Relaxed structures: Fm-3m Pt(111) on P-31c Ti3O(0001)

13 cells of Pt(111) on 4 of Ti3O(0001), with [13-4] along [11-20]; the film is strained by +2.2% and +2.2% in the plane and −2.7% along its normal. The learned potential PET-MAD placed the film on the substrate, for up to three pairs of terminations. DFT then relaxed up to 6 Å on each side of the interface, with the rest of the substrate held and the rest of the film rigid, and the same atoms of each slab alone.

The interface (O24Pt78Ti72), relaxed in r2SCAN+rVV10:
174
Lattice="10.2539 0 0 -5.127 8.8802 0 0 0 40.32" pbc="T T F"
O 2.557 1.48 7.233
O 7.684 1.48 7.233
O 2.559 4.439 7.234
O 7.686 4.439 7.234
O -0.006 5.92 7.233
O 5.121 5.92 7.233
O -0.005 8.879 7.234
O 5.122 8.879 7.234
Ti 3.449 0.066 8.18
Ti 8.576 0.066 8.18
Ti 0.888 1.416 8.181
Ti 6.015 1.416 8.181
Ti 3.342 2.962 8.179
Ti 8.469 2.962 8.179
Ti 0.886 4.506 8.18
Ti 6.013 4.506 8.18
Ti -1.675 5.856 8.181
Ti 3.452 5.856 8.181
Ti 0.779 7.402 8.179
Ti 5.905 7.402 8.179
Ti -0.831 1.481 10.445
Ti 4.296 1.481 10.445
Ti 1.696 2.976 10.442
Ti 6.823 2.976 10.442
Ti -0.865 4.416 10.442
Ti 4.262 4.416 10.442
Ti -3.394 5.921 10.445
Ti 1.732 5.921 10.445
Ti -0.867 7.416 10.442
Ti 4.26 7.416 10.442
Ti -3.429 8.856 10.442
Ti 1.698 8.856 10.442
O 0.001 2.959 11.681
O 5.127 2.959 11.681
O 2.562 4.439 11.674
O 7.689 4.439 11.674
O -2.563 7.399 11.681
O 2.564 7.399 11.681
O -0.002 8.879 11.674
O 5.125 8.879 11.674
Ti 0.827 1.482 12.934
Ti 5.953 1.482 12.934
Ti -1.693 2.983 12.934
Ti 3.434 2.983 12.934
Ti 0.866 4.415 12.934
Ti 5.993 4.415 12.934
Ti -1.737 5.923 12.934
Ti 3.39 5.923 12.934
Ti -4.257 7.423 12.934
Ti 0.87 7.423 12.934
Ti -1.697 8.855 12.934
Ti 3.43 8.855 12.934
Ti 6.83 0.025 15.142
Ti 4.258 1.457 15.142
Ti 9.394 1.457 15.15
Ti 1.739 2.958 15.149
Ti 6.871 2.963 15.141
Ti -0.868 4.469 15.146
Ti 4.26 4.473 15.148
Ti 1.694 5.896 15.145
Ti -0.824 7.398 15.143
Ti 1.7 0.021 15.156
Ti 6.817 5.902 15.154
Ti 4.309 7.402 15.153
O 5.131 0.001 16.382
O 2.573 1.48 16.395
O 7.7 1.487 16.383
O 7.687 4.44 16.397
O 2.566 4.452 16.398
O -0.003 5.92 16.396
O 5.128 5.928 16.41
O -5.115 8.874 16.413
Ti 6 1.463 17.625
Ti 3.398 2.969 17.648
Ti 0.821 7.411 17.644
Ti 3.465 0.04 17.661
Ti 8.552 0.042 17.654
Ti 0.901 1.436 17.669
Ti 8.514 2.956 17.654
Ti 5.978 4.434 17.651
Ti 0.871 4.469 17.665
Ti -1.714 5.881 17.663
Ti 3.431 5.929 17.664
Ti 5.951 7.393 17.72
Ti 6.796 0.05 19.889
Ti -0.718 1.519 19.858
Ti 4.34 1.511 19.897
Ti 6.834 2.9 19.907
Ti 1.77 2.993 19.866
Ti -0.845 4.371 19.869
Ti 4.183 4.539 19.861
Ti 6.733 5.783 19.925
Ti 1.659 5.967 19.864
Ti -0.883 7.276 19.859
Ti 4.213 7.576 19.933
Ti -3.235 8.852 19.942
Pt 0.265 2.899 21.931
Pt 2.474 4.709 21.927
Pt -0.181 5.75 21.924
Pt 0.752 0.108 22.039
Pt 8.474 0.873 21.966
Pt 5.959 1.466 22.045
Pt 2.974 2.044 21.974
Pt 7.975 3.857 21.976
Pt 5.3 3.964 21.962
Pt 4.647 6.525 22.035
Pt -2.877 6.675 22.049
Pt 1.909 7.489 21.972
Pt -0.989 8.51 21.971
Pt 2.729 0.55 24.259
Pt -0.047 1.337 24.317
Pt 7.521 2.068 24.272
Pt 4.715 2.567 24.28
Pt 1.965 3.284 24.294
Pt -0.735 4.078 24.295
Pt 6.76 4.778 24.262
Pt 3.985 5.248 24.323
Pt 1.299 6.022 24.295
Pt -1.42 6.788 24.323
Pt 5.963 7.417 24.328
Pt 3.284 8.051 24.259
Pt 0.552 8.748 24.276
Pt 7.191 0.38 26.487
Pt 4.404 1.006 26.489
Pt 1.622 1.703 26.511
Pt -1.151 2.444 26.521
Pt 6.344 3.11 26.492
Pt 3.601 3.727 26.526
Pt 0.858 4.459 26.522
Pt -1.914 5.168 26.516
Pt 5.579 5.82 26.518
Pt 2.851 6.504 26.515
Pt 0.11 7.199 26.527
Pt -2.689 7.874 26.517
Pt 4.789 8.567 26.514
Pt 1.252 0.129 28.694
Pt 8.745 0.812 28.694
Pt 5.985 1.495 28.694
Pt 3.224 2.179 28.694
Pt 0.463 2.862 28.694
Pt 7.956 3.545 28.694
Pt 5.196 4.228 28.694
Pt 2.435 4.911 28.694
Pt -0.326 5.594 28.694
Pt -3.086 6.277 28.694
Pt 4.407 6.96 28.694
Pt 1.646 7.643 28.694
Pt -1.114 8.326 28.694
Pt 2.83 0.583 30.881
Pt 0.069 1.266 30.881
Pt 7.563 1.95 30.881
Pt 4.802 2.633 30.881
Pt 2.041 3.316 30.881
Pt -0.719 3.999 30.881
Pt 6.774 4.682 30.881
Pt 4.013 5.365 30.881
Pt 1.253 6.048 30.881
Pt -1.508 6.731 30.881
Pt -4.269 7.414 30.881
Pt 3.224 8.097 30.881
Pt 0.464 8.78 30.881
Pt 7.168 0.352 33.106
Pt 4.408 1.036 33.106
Pt 1.647 1.719 33.106
Pt -1.113 2.402 33.106
Pt 6.38 3.085 33.106
Pt 3.619 3.768 33.106
Pt 0.858 4.451 33.106
Pt -1.902 5.134 33.106
Pt 5.591 5.817 33.106
Pt 2.83 6.5 33.106
Pt 0.07 7.183 33.106
Pt -2.691 7.866 33.106
Pt 4.802 8.55 33.106

The strained slab of Fm-3m Pt(111) alone (Pt78), relaxed in r2SCAN+rVV10:
78
Lattice="10.2539 0 0 -5.127 8.8802 0 0 0 25.6" pbc="T T F"
Pt 1.264 0.115 7.318
Pt 8.757 0.798 7.318
Pt 5.996 1.481 7.318
Pt 3.236 2.164 7.318
Pt 0.475 2.847 7.318
Pt 7.968 3.53 7.318
Pt 5.208 4.213 7.318
Pt 2.447 4.897 7.318
Pt -0.314 5.58 7.318
Pt -3.074 6.263 7.318
Pt 4.419 6.946 7.318
Pt 1.658 7.629 7.318
Pt -1.103 8.312 7.318
Pt 2.83 0.574 9.544
Pt 0.069 1.256 9.544
Pt 7.563 1.94 9.544
Pt 4.802 2.623 9.544
Pt 2.041 3.306 9.544
Pt -0.72 3.989 9.544
Pt 6.774 4.672 9.544
Pt 4.013 5.355 9.544
Pt 1.252 6.038 9.544
Pt -1.508 6.721 9.544
Pt -4.269 7.404 9.544
Pt 3.224 8.087 9.544
Pt 0.464 8.771 9.544
Pt 7.165 0.355 11.72
Pt 4.404 1.038 11.72
Pt 1.644 1.721 11.72
Pt -1.117 2.404 11.72
Pt 6.376 3.087 11.72
Pt 3.616 3.771 11.72
Pt 0.855 4.454 11.72
Pt -1.906 5.137 11.72
Pt 5.587 5.82 11.72
Pt 2.827 6.503 11.72
Pt 0.066 7.186 11.72
Pt -2.695 7.869 11.72
Pt 4.799 8.552 11.72
Pt 1.248 0.132 13.894
Pt 8.741 0.815 13.894
Pt 5.981 1.498 13.894
Pt 3.22 2.181 13.894
Pt 0.459 2.864 13.894
Pt 7.952 3.547 13.894
Pt 5.192 4.231 13.894
Pt 2.431 4.914 13.894
Pt -0.33 5.597 13.894
Pt -3.09 6.28 13.894
Pt 4.403 6.963 13.894
Pt 1.642 7.646 13.894
Pt -1.118 8.329 13.894
Pt 2.826 0.586 16.081
Pt 0.065 1.269 16.081
Pt 7.559 1.952 16.081
Pt 4.798 2.635 16.081
Pt 2.037 3.318 16.081
Pt -0.723 4.002 16.081
Pt 6.77 4.685 16.081
Pt 4.009 5.368 16.081
Pt 1.248 6.051 16.081
Pt -1.512 6.734 16.081
Pt -4.273 7.417 16.081
Pt 3.22 8.1 16.081
Pt 0.46 8.783 16.081
Pt 7.165 0.355 18.306
Pt 4.404 1.038 18.306
Pt 1.643 1.721 18.306
Pt -1.117 2.405 18.306
Pt 6.376 3.088 18.306
Pt 3.615 3.771 18.306
Pt 0.854 4.454 18.306
Pt -1.906 5.137 18.306
Pt 5.587 5.82 18.306
Pt 2.826 6.503 18.306
Pt 0.066 7.186 18.306
Pt -2.695 7.869 18.306
Pt 4.798 8.552 18.306
